Relaxed crystal structures

BaZn4O5 (I4/mcm), relaxed in r2SCAN:
{"group": "I4/mcm", "cell": {"a": 6.116, "c": 16.43}, "sites": [["Ba", "4c", 0, 0, 0], ["Zn", "16l", 0.1417, 0.6417, 0.1551], ["O", "4b", 0, 0.5, 0.25], ["O", "16l", 0.167, 0.667, 0.3953]]}

BaZn4O5 (Pmn21), relaxed in r2SCAN:
{"group": "Pmn2_1", "cell": {"a": 3.367, "b": 15.096, "c": 5.355}, "sites": [["Zn", "2a", 0, 0.0247, -0.0052], ["O", "2a", 0, 0.0307, 0.3686], ["Zn", "2a", 0, 0.1544, 0.4948], ["O", "2a", 0, 0.1473, 0.8668], ["Zn", "2a", 0, 0.7966, 0.4905], ["O", "2a", 0, 0.7879, 0.8661], ["Zn", "2a", 0, 0.6666, 0], ["O", "2a", 0, 0.6779, 0.3613], ["O", "2a", 0, 0.4099, 0.4462], ["Ba", "2a", 0, 0.4296, 0.9752]]}

BaZn4O5 (C2), relaxed in r2SCAN:
{"group": "C2", "cell": {"a": 10.154, "b": 5.217, "c": 10.282, "beta": 90.36}, "sites": [["Ba", "4c", 0.191, 0, 0.1151], ["Zn", "2a", 0, 0.4122, 0], ["Zn", "2b", 0, 0.9313, 0.5], ["Zn", "4c", 0.0756, 0.5084, 0.3042], ["Zn", "4c", 0.1109, 0.0443, 0.726], ["Zn", "4c", 0.2399, 0.5387, 0.5684], ["O", "4c", 0.0814, 0.1479, 0.3622], ["O", "4c", 0.0829, 0.7047, 0.6388], ["O", "4c", 0.0961, 0.1509, 0.8953], ["O", "4c", 0.1222, 0.5373, 0.1231], ["O", "4c", 0.2436, 0.6704, 0.3876]]}

BaZn4O5 (P1), no spin, relaxed in r2SCAN:
{"group": "P1", "cell": {"a": 5.714, "b": 5.751, "c": 24.799, "alpha": 87.61, "beta": 90.5, "gamma": 119.95}, "sites": [["Ba", "1a", 0.11, 0.42, 0.012], ["Ba", "1a", 0.7491, 0.6924, 0.0947], ["Ba", "1a", 0.4482, 0.0287, 0.1901], ["Ba", "1a", 0.0908, 0.3601, 0.2825], ["Ba", "1a", 0.744, 0.6578, 0.3793], ["Zn", "1a", 0.5125, 0.0459, 0.048], ["Zn", "1a", 0.0962, 0.4487, 0.146], ["Zn", "1a", 0.6804, 0.6073, 0.2378], ["Zn", "1a", 0.5033, 0.0063, 0.3326], ["Zn", "1a", 1.0864, 0.3919, 0.4184], ["Zn", "1a", 0.4857, 0.37, 0.5142], ["Zn", "1a", 0.7989, 0.0184, 0.5113], ["Zn", "1a", 0.143, 0.7155, 0.5119], ["Zn", "1a", 0.1322, 0.3472, 0.6135], ["Zn", "1a", 0.4677, 0.0106, 0.6106], ["Zn", "1a", 0.8045, 0.6801, 0.6152], ["Zn", "1a", 0.4588, 0.3211, 0.7119], ["Zn", "1a", 0.7946, -0.0075, 0.7128], ["Zn", "1a", 0.1303, 0.6563, 0.7175], ["Zn", "1a", 0.1205, 0.2807, 0.8194], ["Zn", "1a", 0.4717, -0.0119, 0.8155], ["Zn", "1a", 0.7668, 0.634, 0.8148], ["Zn", "1a", 0.1143, 0.6245, 0.8906], ["Zn", "1a", 0.4617, 0.2762, 0.9293], ["Zn", "1a", 0.7617, -0.0748, 0.9277], ["O", "1a", 0.4915, 0.318, 0.0063], ["O", "1a", 0.7178, 0.9289, 1.0029], ["O", "1a", 0.8046, 0.1847, 0.1057], ["O", "1a", 0.2342, 0.7538, 0.0892], ["O", "1a", 0.9682, 0.6031, 0.201], ["O", "1a", 0.3994, 0.4545, 0.1788], ["O", "1a", 0.5208, 0.3136, 0.2968], ["O", "1a", 0.6528, 0.8819, 0.2718], ["O", "1a", 0.8317, 0.1248, 0.3772], ["O", "1a", 0.2207, 0.6856, 0.3666], ["O", "1a", 0.1463, 0.3742, 0.4925], ["O", "1a", 0.4787, 0.042, 0.5], ["O", "1a", 0.8078, 0.7005, 0.4887], ["O", "1a", 0.4706, 0.3537, 0.5962], ["O", "1a", 0.8076, 0.0142, 0.5943], ["O", "1a", 0.1324, 0.6795, 0.5937], ["O", "1a", 0.1273, 0.3319, 0.6955], ["O", "1a", 0.458, -0.0099, 0.6945], ["O", "1a", 0.7993, 0.6615, 0.6972], ["O", "1a", 0.452, 0.3051, 0.7935], ["O", "1a", 0.7911, -0.0246, 0.7944], ["O", "1a", 0.122, 0.635, 0.8024], ["O", "1a", 0.1161, 0.2837, 0.9016], ["O", "1a", 0.4485, -0.0406, 0.8966], ["O", "1a", 0.7745, 0.6182, 0.8965]]}

BaZn4O5 (P1), relaxed in r2SCAN:
{"group": "P1", "cell": {"a": 5.715, "b": 5.755, "c": 39.223, "alpha": 91.28, "beta": 88.93, "gamma": 120.06}, "sites": [["Ba", "1a", 0.11, 0.424, 0.0076], ["Ba", "1a", 0.7515, 0.7188, 0.0602], ["Ba", "1a", 0.4526, 0.0814, 0.1209], ["Ba", "1a", 0.0939, 0.4368, 0.1806], ["Ba", "1a", 0.738, 0.7422, 0.2391], ["Ba", "1a", 0.4372, 0.101, 0.2975], ["Ba", "1a", 0.0848, 0.4603, 0.355], ["Ba", "1a", 0.7404, 0.785, 0.417], ["Zn", "1a", 0.5131, 0.0602, 0.0313], ["Zn", "1a", 0.0996, 0.4879, 0.0928], ["Zn", "1a", 0.686, 0.6723, 0.1501], ["Zn", "1a", 0.5015, 0.0896, 0.2089], ["Zn", "1a", 0.0873, 0.5073, 0.2678], ["Zn", "1a", 0.6742, 0.6943, 0.3273], ["Zn", "1a", 0.4996, 0.1204, 0.3871], ["Zn", "1a", 0.0842, 0.5305, 0.4411], ["Zn", "1a", 0.4883, 0.5346, 0.5015], ["Zn", "1a", 0.8017, 0.1836, 0.4999], ["Zn", "1a", 0.1467, 0.8808, 0.5006], ["Zn", "1a", 0.1389, 0.5405, 0.565], ["Zn", "1a", 0.476, 0.2073, 0.5629], ["Zn", "1a", 0.8086, 0.8755, 0.5654], ["Zn", "1a", 0.4703, 0.5455, 0.6283], ["Zn", "1a", 0.8017, 0.2145, 0.6286], ["Zn", "1a", 0.1397, 0.8835, 0.6285], ["Zn", "1a", 0.1327, 0.5561, 0.692], ["Zn", "1a", 0.4657, 0.2232, 0.693], ["Zn", "1a", 0.7987, 0.8891, 0.6925], ["Zn", "1a", 0.4595, 0.5635, 0.7566], ["Zn", "1a", 0.798, 0.2318, 0.7565], ["Zn", "1a", 0.1278, 0.8935, 0.7564], ["Zn", "1a", 0.1233, 0.5726, 0.8226], ["Zn", "1a", 0.4567, 0.2368, 0.8191], ["Zn", "1a", 0.7907, 0.9043, 0.8195], ["Zn", "1a", 0.4699, 0.5749, 0.8849], ["Zn", "1a", 0.7684, 0.2261, 0.8852], ["Zn", "1a", 0.1201, 0.9346, 0.886], ["Zn", "1a", 0.1173, 0.5909, 0.9318], ["Zn", "1a", 0.4646, 0.2491, 0.9566], ["Zn", "1a", 0.764, 0.8965, 0.9554], ["O", "1a", 0.4929, 0.3215, 0.0049], ["O", "1a", 0.714, 0.9292, 0.0023], ["O", "1a", 0.8071, 0.213, 0.0672], ["O", "1a", 0.2334, 0.7731, 0.0562], ["O", "1a", 0.9766, 0.6549, 0.1281], ["O", "1a", 0.4079, 0.5063, 0.1126], ["O", "1a", 0.5216, 0.387, 0.1858], ["O", "1a", 0.6658, 0.9588, 0.1721], ["O", "1a", 0.7905, 0.2206, 0.2445], ["O", "1a", 0.217, 0.7899, 0.2313], ["O", "1a", 0.9556, 0.6773, 0.3027], ["O", "1a", 0.3859, 0.523, 0.2903], ["O", "1a", 0.5158, 0.4164, 0.3641], ["O", "1a", 0.6463, 0.9787, 0.3483], ["O", "1a", 0.8307, 0.2511, 0.4147], ["O", "1a", 0.2156, 0.8089, 0.4081], ["O", "1a", 0.1492, 0.5348, 0.4877], ["O", "1a", 0.4815, 0.2033, 0.492], ["O", "1a", 0.8112, 0.8593, 0.4856], ["O", "1a", 0.4755, 0.5431, 0.553], ["O", "1a", 0.8135, 0.2043, 0.552], ["O", "1a", 0.1386, 0.8686, 0.5524], ["O", "1a", 0.1368, 0.5473, 0.6168], ["O", "1a", 0.4712, 0.2137, 0.6154], ["O", "1a", 0.8044, 0.8811, 0.617], ["O", "1a", 0.4677, 0.5528, 0.6803], ["O", "1a", 0.7991, 0.2198, 0.6805], ["O", "1a", 0.1347, 0.8886, 0.6805], ["O", "1a", 0.1289, 0.5623, 0.7438], ["O", "1a", 0.4622, 0.2295, 0.745], ["O", "1a", 0.795, 0.8956, 0.7446], ["O", "1a", 0.4541, 0.569, 0.8086], ["O", "1a", 0.7965, 0.2396, 0.8085], ["O", "1a", 0.1244, 0.8979, 0.8083], ["O", "1a", 0.1197, 0.581, 0.8759], ["O", "1a", 0.4535, 0.2419, 0.8705], ["O", "1a", 0.7862, 0.9092, 0.871], ["O", "1a", 0.444, 0.568, 0.9361], ["O", "1a", 0.7861, 0.2461, 0.9364], ["O", "1a", 0.1173, 0.9247, 0.9379]]}

BaZn4O5 (Pca21), relaxed in r2SCAN:
{"group": "Pca2_1", "cell": {"a": 5.615, "b": 36.659, "c": 5.325}, "sites": [["Zn", "4a", 0.0842, 0.0217, -0.0017], ["O", "4a", 0.0849, 0.0218, 0.3714], ["Zn", "4a", 0.5841, 0.0654, -0.0018], ["O", "4a", 0.585, 0.0653, 0.3713], ["Zn", "4a", 0.0841, 0.1088, -0.0016], ["O", "4a", 0.0849, 0.1091, 0.3715], ["Zn", "4a", 0.5838, 0.1527, -0.0019], ["O", "4a", 0.5854, 0.1523, 0.3712], ["Zn", "4a", 0.0835, 0.1957, -0.0011], ["O", "4a", 0.0855, 0.1965, 0.372], ["Zn", "4a", 0.5819, 0.2404, -0.002], ["O", "4a", 0.5878, 0.2388, 0.3706], ["Zn", "4a", 0.0774, 0.2823, 0], ["O", "4a", 0.0918, 0.2844, 0.3725], ["Zn", "4a", 0.5736, 0.3277, 0], ["O", "4a", 0.6016, 0.3229, 0.3648], ["O", "4a", 0.4995, 0.3825, 0.9706], ["Ba", "4a", 0.4858, 0.3852, 0.4814], ["O", "4a", -0.0035, 0.4646, 0.9688], ["Ba", "4a", -0.0028, 0.4619, 0.472]]}

BaZn4O5 (Pca21), relaxed in r2SCAN:
{"group": "Pca2_1", "cell": {"a": 5.709, "b": 34.837, "c": 5.437}, "sites": [["Zn", "4a", 0.0861, 0.0226, -0.0019], ["O", "4a", 0.0884, 0.0224, 0.367], ["Zn", "4a", 0.586, 0.0673, -0.0017], ["O", "4a", 0.5884, 0.0676, 0.3671], ["Zn", "4a", 0.0856, 0.1127, -0.0019], ["O", "4a", 0.089, 0.1122, 0.3669], ["Zn", "4a", 0.5846, 0.1571, -0.001], ["O", "4a", 0.5898, 0.1578, 0.3679], ["Zn", "4a", 0.0812, 0.2031, -0.0009], ["O", "4a", 0.0936, 0.2014, 0.3674], ["Zn", "4a", 0.5708, 0.2467, 0.0034], ["O", "4a", 0.6036, 0.2484, 0.3704], ["Zn", "4a", 0.0618, 0.2923, 0.0133], ["O", "4a", 0.1236, 0.2875, 0.3642], ["O", "4a", 0.948, 0.3487, 0.9932], ["Ba", "4a", 1.0065, 0.3524, 0.5044], ["Zn", "4a", 0.0158, 0.4053, 0], ["O", "4a", 0.236, 0.4079, 0.2628], ["O", "4a", 0.9184, 0.4593, 0.9954], ["Ba", "4a", 1.0269, 0.4621, 0.5048]]}

Ba2ZnO3 (Cmcm), no spin, relaxed in r2SCAN:
{"group": "Cmcm", "cell": {"a": 12.506, "b": 5.965, "c": 5.837}, "sites": [["Ba", "8g", 0.1466, 0.2357, 0.25], ["Zn", "4c", 0, 0.7759, 0.25], ["O", "4a", 0, 0, 0], ["O", "8g", 0.1478, 0.6716, 0.25]]}

BaZn4O5 (Amm2), relaxed in r2SCAN:
{"group": "Amm2", "cell": {"a": 3.329, "b": 15.598, "c": 5.063}, "sites": [["Ba", "2b", 0.5, 0, 0.52], ["O", "2a", 0, 0, 0.9152], ["Zn", "4d", 0, 0.1207, 0.0073], ["O", "4d", 0, 0.137, 0.3951], ["Zn", "4e", 0.5, 0.2007, 0.4942], ["O", "4e", 0.5, 0.1796, 0.8839]]}

BaZn4O5 (Pmn21), relaxed in r2SCAN:
{"group": "Pmn2_1", "cell": {"a": 3.331, "b": 15.618, "c": 5.061}, "sites": [["Zn", "2a", 0, 0.0441, 0.0062], ["O", "2a", 0, 0.0194, 0.3911], ["O", "2a", 0, 0.1631, 0.9125], ["Ba", "2a", 0, 0.8424, 0.0173], ["Zn", "2a", 0, 0.2838, 0.007], ["O", "2a", 0, 0.2947, 0.3979], ["Zn", "2a", 0, 0.6421, 0.9968], ["O", "2a", 0, 0.6564, 0.3884], ["Zn", "2a", 0, 0.5349, 0.4933], ["O", "2a", 0, 0.523, 0.8833]]}

BaZn4O5 (Pmn21), relaxed in r2SCAN:
{"group": "Pmn2_1", "cell": {"a": 3.334, "b": 62.504, "c": 5.058}, "sites": [["Ba", "2a", 0, 0.9598, 0.0146], ["Ba", "2a", 0, 0.1205, 0.0145], ["Ba", "2a", 0, 0.799, 0.0136], ["Ba", "2a", 0, 0.2804, 0.017], ["Zn", "2a", 0, 0.0104, 0.0063], ["Zn", "2a", 0, 0.0699, 0.0061], ["Zn", "2a", 0, 0.9092, 0.0061], ["Zn", "2a", 0, 0.8497, 0.0061], ["Zn", "2a", 0, 0.171, 0.0059], ["Zn", "2a", 0, 0.2303, 0.0049], ["Zn", "2a", 0, 0.7481, 0.0054], ["Zn", "2a", 0, 0.688, 0.0069], ["Zn", "2a", 0, 0.3302, 0.9975], ["Zn", "2a", 0, 0.3578, 0.4916], ["Zn", "2a", 0, 0.6261, 0.4936], ["Zn", "2a", 0, 0.597, 0.9913], ["Zn", "2a", 0, 0.4182, 0.9915], ["Zn", "2a", 0, 0.4479, 0.4906], ["Zn", "2a", 0, 0.5373, 0.4906], ["Zn", "2a", 0, 0.5074, 0.9903], ["O", "2a", 0, 0.0402, 0.9101], ["O", "2a", 0, 0.8794, 0.9102], ["O", "2a", 0, 0.2007, 0.9085], ["O", "2a", 0, 0.7182, 0.9133], ["O", "2a", 0, 0.0055, 0.395], ["O", "2a", 0, 0.0748, 0.3946], ["O", "2a", 0, 0.9142, 0.3945], ["O", "2a", 0, 0.845, 0.3952], ["O", "2a", 0, 0.1663, 0.3951], ["O", "2a", 0, 0.2359, 0.3917], ["O", "2a", 0, 0.7539, 0.3916], ["O", "2a", 0, 0.6855, 0.3989], ["O", "2a", 0, 0.3272, 0.3903], ["O", "2a", 0, 0.3598, 0.8829], ["O", "2a", 0, 0.6274, 0.8847], ["O", "2a", 0, 0.596, 0.3826], ["O", "2a", 0, 0.4175, 0.3831], ["O", "2a", 0, 0.4484, 0.8821], ["O", "2a", 0, 0.5377, 0.8823], ["O", "2a", 0, 0.507, 0.382]]}

BaZn4O5 (Pmn21), relaxed in r2SCAN:
{"group": "Pmn2_1", "cell": {"a": 3.418, "b": 68.388, "c": 4.368}, "sites": [["Ba", "2a", 0, 0.9615, -0.0205], ["Ba", "2a", 0, 0.1155, -0.0205], ["Ba", "2a", 0, 0.8074, -0.0197], ["Ba", "2a", 0, 0.2684, 0], ["Zn", "2a", 0, 0.0095, -0.0205], ["Zn", "2a", 0, 0.0674, -0.0205], ["Zn", "2a", 0, 0.9135, -0.0205], ["Zn", "2a", 0, 0.8556, -0.0204], ["Zn", "2a", 0, 0.1635, -0.0202], ["Zn", "2a", 0, 0.2213, -0.0173], ["Zn", "2a", 0, 0.7592, -0.0121], ["Zn", "2a", 0, 0.7003, 0.0488], ["Zn", "2a", 0, 0.3241, 0.0421], ["Zn", "2a", 0, 0.6533, 0.0396], ["Zn", "2a", 0, 0.3708, 0.0409], ["Zn", "2a", 0, 0.606, 0.04], ["Zn", "2a", 0, 0.4177, 0.0405], ["Zn", "2a", 0, 0.5589, 0.0402], ["Zn", "2a", 0, 0.4647, 0.0403], ["Zn", "2a", 0, 0.5118, 0.0403], ["O", "2a", 0, 0.0385, 0.9796], ["O", "2a", 0, 0.8845, 0.9796], ["O", "2a", 0, 0.1924, 0.9792], ["O", "2a", 0, 0.73, 0.9723], ["O", "2a", 0, 0.006, 0.4796], ["O", "2a", 0, 0.071, 0.4796], ["O", "2a", 0, 0.9171, 0.4796], ["O", "2a", 0, 0.852, 0.4796], ["O", "2a", 0, 0.16, 0.4795], ["O", "2a", 0, 0.2252, 0.476], ["O", "2a", 0, 0.7634, 0.4753], ["O", "2a", 0, 0.3019, 0.7659], ["O", "2a", 0, 0.6772, 0.7757], ["O", "2a", 0, 0.3474, 0.7743], ["O", "2a", 0, 0.6296, 0.7763], ["O", "2a", 0, 0.3942, 0.7753], ["O", "2a", 0, 0.5824, 0.7758], ["O", "2a", 0, 0.4412, 0.7756], ["O", "2a", 0, 0.5353, 0.7757], ["O", "2a", 0, 0.4882, 0.7756]]}

BaZn4O5 (Pmn21), relaxed in r2SCAN:
{"group": "Pmn2_1", "cell": {"a": 3.333, "b": 31.248, "c": 5.059}, "sites": [["Ba", "2a", 0, 0.0808, -0.0031], ["Ba", "2a", 0, 0.7604, 0], ["Zn", "2a", 0, 0.1825, 0.9885], ["Zn", "2a", 0, 0.3027, 0.9897], ["Zn", "2a", 0, 0.4268, 0.4765], ["Zn", "2a", 0, 0.4842, 0.9752], ["Zn", "2a", 0, 0.6059, 0.4746], ["Zn", "2a", 0, 0.6608, 0.9801], ["Zn", "2a", 0, 0.8608, 0.9881], ["Zn", "2a", 0, 0.9794, 0.9893], ["O", "2a", 0, 0.1708, 0.3747], ["O", "2a", 0, 0.2422, 0.8961], ["O", "2a", 0, 0.3077, 0.3813], ["O", "2a", 0, 0.4235, 0.8673], ["O", "2a", 0, 0.4871, 0.3662], ["O", "2a", 0, 0.6015, 0.8657], ["O", "2a", 0, 0.667, 0.3725], ["O", "2a", 0, 0.8495, 0.3747], ["O", "2a", 0, 0.92, 0.892], ["O", "2a", 0, 0.9885, 0.3787]]}
